Relaxed structures from a DFT study of SiCl3 adsorbed on Mo/Si-terminated tetragonal MoSi2(110)

They can include metastable forms and reference structures, such as a clean host or a free molecule. Learned potentials proposed many of the starting structures, and made any amorphous part.

A slab (Cl3Mo28Si57), relaxed in rev-vdW-DF2 with the first 42 atoms held:
88
Lattice="12.0174 0 0 -6.0044 10.4182 0 0 0 25" pbc="T T F"
Si 10.746 0.245 6
Mo 8.155 0.744 6
Si 5.564 1.243 6
Si 3.021 1.733 6
Mo 0.43 2.232 6
Si 9.857 2.732 6
Si 7.314 3.222 6
Mo 4.723 3.721 6
Si 2.132 4.22 6
Si -0.411 4.71 6
Mo -3.002 5.209 6
Si 6.424 5.708 6
Si 3.881 6.198 6
Mo 1.29 6.697 6
Si -1.301 7.197 6
Si -3.844 7.686 6
Mo 5.583 8.186 6
Si 2.992 8.685 6
Si 0.449 9.175 6
Mo -2.142 9.674 6
Si -4.733 10.173 6
Mo 0 0 8.274
Si 9.426 0.499 8.274
Si 6.884 0.989 8.274
Mo 4.293 1.488 8.274
Si 1.702 1.988 8.274
Si -0.841 2.477 8.274
Mo 8.585 2.977 8.274
Si 5.994 3.476 8.274
Si 3.451 3.966 8.274
Mo 0.86 4.465 8.274
Si -1.731 4.964 8.274
Si 7.744 5.454 8.274
Mo 5.153 5.953 8.274
Si 2.562 6.452 8.274
Si 0.019 6.942 8.274
Mo -2.572 7.441 8.274
Si 6.854 7.941 8.274
Si 4.312 8.431 8.274
Mo 1.721 8.93 8.274
Si -0.871 9.429 8.274
Si -3.413 9.919 8.274
Mo 8.156 0.743 10.523
Mo 0.424 2.222 10.536
Mo 4.721 3.7 10.528
Mo -2.996 5.234 10.549
Mo 1.29 6.697 10.52
Mo 5.575 8.191 10.515
Si 0.472 9.171 10.538
Mo -2.13 9.673 10.496
Si -4.774 10.175 10.513
Si 10.728 0.247 10.587
Si 5.573 1.244 10.581
Si 3.024 1.744 10.573
Si 9.858 2.74 10.585
Si 7.319 3.222 10.575
Si 2.132 4.223 10.574
Si -0.415 4.711 10.585
Si 6.426 5.7 10.569
Si 3.881 6.189 10.564
Si -1.29 7.2 10.57
Si -3.846 7.691 10.564
Si 3.002 8.679 10.57
Si -3.462 9.987 12.581
Mo 8.59 2.984 12.732
Mo 0.86 4.475 12.727
Mo 5.151 5.936 12.711
Mo 1.733 8.916 12.711
Si -0.796 9.394 12.723
Si 6.933 0.985 12.842
Mo 4.289 1.429 12.78
Si 1.67 2.041 12.83
Si 5.974 3.474 12.828
Si 3.478 3.953 12.84
Si 2.554 6.454 12.829
Mo -2.606 7.585 12.807
Si 6.817 7.873 12.784
Si 4.352 8.402 12.845
Mo -5.959 10.381 12.772
Si 9.397 0.499 12.851
Si -0.805 2.465 12.877
Si -1.764 5.003 12.893
Si 7.777 5.449 12.873
Si 0.047 6.944 12.861
Si -2.963 8.808 14.973
Cl 4.085 0.471 15.239
Cl -5.044 9.834 15.26
Cl -2.721 8.169 16.94

A slab (Cl3Mo28Si57), relaxed in rev-vdW-DF2 with the first 42 atoms held:
88
Lattice="12.0174 0 0 -6.0044 10.4182 0 0 0 25" pbc="T T F"
Si 10.746 0.245 6
Mo 8.155 0.744 6
Si 5.564 1.243 6
Si 3.021 1.733 6
Mo 0.43 2.232 6
Si 9.857 2.732 6
Si 7.314 3.222 6
Mo 4.723 3.721 6
Si 2.132 4.22 6
Si -0.411 4.71 6
Mo -3.002 5.209 6
Si 6.424 5.708 6
Si 3.881 6.198 6
Mo 1.29 6.697 6
Si -1.301 7.197 6
Si -3.844 7.686 6
Mo 5.583 8.186 6
Si 2.992 8.685 6
Si 0.449 9.175 6
Mo -2.142 9.674 6
Si -4.733 10.173 6
Mo 0 0 8.274
Si 9.426 0.499 8.274
Si 6.884 0.989 8.274
Mo 4.293 1.488 8.274
Si 1.702 1.988 8.274
Si -0.841 2.477 8.274
Mo 8.585 2.977 8.274
Si 5.994 3.476 8.274
Si 3.451 3.966 8.274
Mo 0.86 4.465 8.274
Si -1.731 4.964 8.274
Si 7.744 5.454 8.274
Mo 5.153 5.953 8.274
Si 2.562 6.452 8.274
Si 0.019 6.942 8.274
Mo -2.572 7.441 8.274
Si 6.854 7.941 8.274
Si 4.312 8.431 8.274
Mo 1.721 8.93 8.274
Si -0.871 9.429 8.274
Si -3.413 9.919 8.274
Mo 8.156 0.744 10.524
Si 3.046 1.731 10.528
Mo 0.429 2.231 10.507
Si 9.833 2.738 10.529
Mo 4.728 3.723 10.514
Mo 9.01 5.214 10.512
Mo 1.287 6.675 10.546
Mo 5.585 8.205 10.533
Mo -2.14 9.675 10.52
Si 10.743 0.244 10.585
Si 5.576 1.24 10.569
Si 7.305 3.227 10.568
Si 2.143 4.214 10.566
Si -0.425 4.708 10.566
Si 6.422 5.718 10.569
Si 3.881 6.203 10.581
Si -1.299 7.196 10.582
Si -3.844 7.691 10.571
Si 2.989 8.68 10.576
Si 0.451 9.166 10.578
Si -4.731 10.174 10.583
Mo 4.306 1.502 12.709
Si 1.786 1.987 12.69
Si -0.916 2.508 12.691
Mo 8.58 2.992 12.71
Mo 5.157 5.969 12.725
Mo -2.576 7.447 12.729
Mo 1.718 8.913 12.732
Mo 0.014 0.069 12.786
Si 9.38 0.497 12.84
Si 6.923 0.982 12.845
Si 5.963 3.49 12.832
Si 3.496 3.975 12.845
Mo 0.841 4.364 12.768
Si -1.773 4.982 12.841
Si 7.758 5.46 12.825
Si 6.83 7.959 12.84
Si 4.344 8.438 12.838
Si -0.894 9.436 12.839
Si -3.369 9.917 12.831
Si 2.514 6.429 12.882
Si 0.052 6.906 12.88
Si 0.671 3.438 15.076
Cl 0.212 1.054 15.206
Cl 2.339 3.347 16.344
Cl -0.911 3.972 16.344

A slab (Cl3Mo28Si57), relaxed in rev-vdW-DF2 with the first 42 atoms held:
88
Lattice="12.0174 0 0 -6.0044 10.4182 0 0 0 25" pbc="T T F"
Si 10.746 0.245 6
Mo 8.155 0.744 6
Si 5.564 1.243 6
Si 3.021 1.733 6
Mo 0.43 2.232 6
Si 9.857 2.732 6
Si 7.314 3.222 6
Mo 4.723 3.721 6
Si 2.132 4.22 6
Si -0.411 4.71 6
Mo -3.002 5.209 6
Si 6.424 5.708 6
Si 3.881 6.198 6
Mo 1.29 6.697 6
Si -1.301 7.197 6
Si -3.844 7.686 6
Mo 5.583 8.186 6
Si 2.992 8.685 6
Si 0.449 9.175 6
Mo -2.142 9.674 6
Si -4.733 10.173 6
Mo 0 0 8.274
Si 9.426 0.499 8.274
Si 6.884 0.989 8.274
Mo 4.293 1.488 8.274
Si 1.702 1.988 8.274
Si -0.841 2.477 8.274
Mo 8.585 2.977 8.274
Si 5.994 3.476 8.274
Si 3.451 3.966 8.274
Mo 0.86 4.465 8.274
Si -1.731 4.964 8.274
Si 7.744 5.454 8.274
Mo 5.153 5.953 8.274
Si 2.562 6.452 8.274
Si 0.019 6.942 8.274
Mo -2.572 7.441 8.274
Si 6.854 7.941 8.274
Si 4.312 8.431 8.274
Mo 1.721 8.93 8.274
Si -0.871 9.429 8.274
Si -3.413 9.919 8.274
Si 10.764 0.24 10.524
Mo 8.131 0.747 10.488
Mo 0.435 2.224 10.525
Mo 4.727 3.716 10.516
Mo 9.016 5.197 10.531
Mo 1.295 6.715 10.533
Mo 5.593 8.188 10.523
Mo -2.147 9.676 10.534
Si 5.554 1.243 10.564
Si 3.015 1.735 10.58
Si 9.855 2.74 10.562
Si 7.308 3.224 10.578
Si 2.136 4.218 10.566
Si -0.405 4.721 10.568
Si 6.434 5.703 10.57
Si 3.885 6.187 10.569
Si -1.301 7.201 10.576
Si -3.846 7.684 10.583
Si 2.988 8.68 10.563
Si 0.441 9.176 10.579
Si -4.723 10.171 10.577
Si 9.407 0.504 12.59
Mo 4.284 1.482 12.724
Mo 0.874 4.48 12.717
Mo 5.167 5.929 12.717
Mo -2.569 7.449 12.729
Mo 11.889 0.021 12.796
Si 6.869 0.992 12.805
Si -0.781 2.537 12.785
Mo 8.631 2.929 12.776
Si 5.98 3.448 12.841
Si 3.481 3.952 12.829
Si -1.741 4.999 12.832
Si 2.554 6.435 12.827
Si 0.051 6.947 12.842
Si 4.349 8.35 12.779
Mo 1.783 8.96 12.781
Si 1.659 1.992 12.88
Si 7.783 5.458 12.852
Si 6.824 7.946 12.883
Si -0.885 9.438 12.854
Si -3.414 9.92 12.866
Si 10.67 0.264 15
Cl 9.396 2.207 15.266
Cl 2.753 9.347 15.257
Cl 11.349 0.125 16.959

A slab (Cl3Mo28Si57), relaxed in rev-vdW-DF2 with the first 42 atoms held:
88
Lattice="12.0174 0 0 -6.0044 10.4182 0 0 0 25" pbc="T T F"
Si 10.746 0.245 6
Mo 8.155 0.744 6
Si 5.564 1.243 6
Si 3.021 1.733 6
Mo 0.43 2.232 6
Si 9.857 2.732 6
Si 7.314 3.222 6
Mo 4.723 3.721 6
Si 2.132 4.22 6
Si -0.411 4.71 6
Mo -3.002 5.209 6
Si 6.424 5.708 6
Si 3.881 6.198 6
Mo 1.29 6.697 6
Si -1.301 7.197 6
Si -3.844 7.686 6
Mo 5.583 8.186 6
Si 2.992 8.685 6
Si 0.449 9.175 6
Mo -2.142 9.674 6
Si -4.733 10.173 6
Mo 0 0 8.274
Si 9.426 0.499 8.274
Si 6.884 0.989 8.274
Mo 4.293 1.488 8.274
Si 1.702 1.988 8.274
Si -0.841 2.477 8.274
Mo 8.585 2.977 8.274
Si 5.994 3.476 8.274
Si 3.451 3.966 8.274
Mo 0.86 4.465 8.274
Si -1.731 4.964 8.274
Si 7.744 5.454 8.274
Mo 5.153 5.953 8.274
Si 2.562 6.452 8.274
Si 0.019 6.942 8.274
Mo -2.572 7.441 8.274
Si 6.854 7.941 8.274
Si 4.312 8.431 8.274
Mo 1.721 8.93 8.274
Si -0.871 9.429 8.274
Si -3.413 9.919 8.274
Mo 8.155 0.742 10.519
Mo 0.433 2.237 10.525
Mo 4.729 3.719 10.515
Mo 9.008 5.211 10.515
Mo 1.291 6.692 10.524
Mo 5.583 8.187 10.519
Mo -2.142 9.675 10.518
Si 10.745 0.246 10.571
Si 5.564 1.243 10.57
Si 3.02 1.735 10.579
Si 9.855 2.732 10.572
Si 7.315 3.22 10.573
Si 2.148 4.217 10.55
Si -0.426 4.712 10.557
Si 6.422 5.71 10.571
Si 3.88 6.198 10.578
Si -1.302 7.197 10.572
Si -3.844 7.689 10.573
Si 2.992 8.682 10.569
Si 0.448 9.173 10.569
Si -4.733 10.176 10.569
Mo 0 0.007 12.724
Mo 4.296 1.492 12.729
Mo 8.587 2.975 12.729
Mo 0.843 4.469 12.724
Mo 5.151 5.952 12.728
Mo -2.572 7.443 12.73
Mo 1.718 8.922 12.723
Si 9.401 0.499 12.824
Si 6.907 0.988 12.821
Si -0.817 2.473 12.837
Si 5.967 3.483 12.826
Si 3.466 3.965 12.827
Si -1.746 4.966 12.82
Si 7.772 5.449 12.825
Si 0.042 6.941 12.839
Si 6.827 7.941 12.827
Si 4.334 8.426 12.822
Si -0.894 9.431 12.821
Si -3.389 9.926 12.82
Si 1.664 2.006 12.857
Si 2.52 6.447 12.852
Si 0.649 4.53 15.238
Cl -0.667 3.111 16.121
Cl -0.098 6.337 16.085
Cl 2.444 4.227 16.304
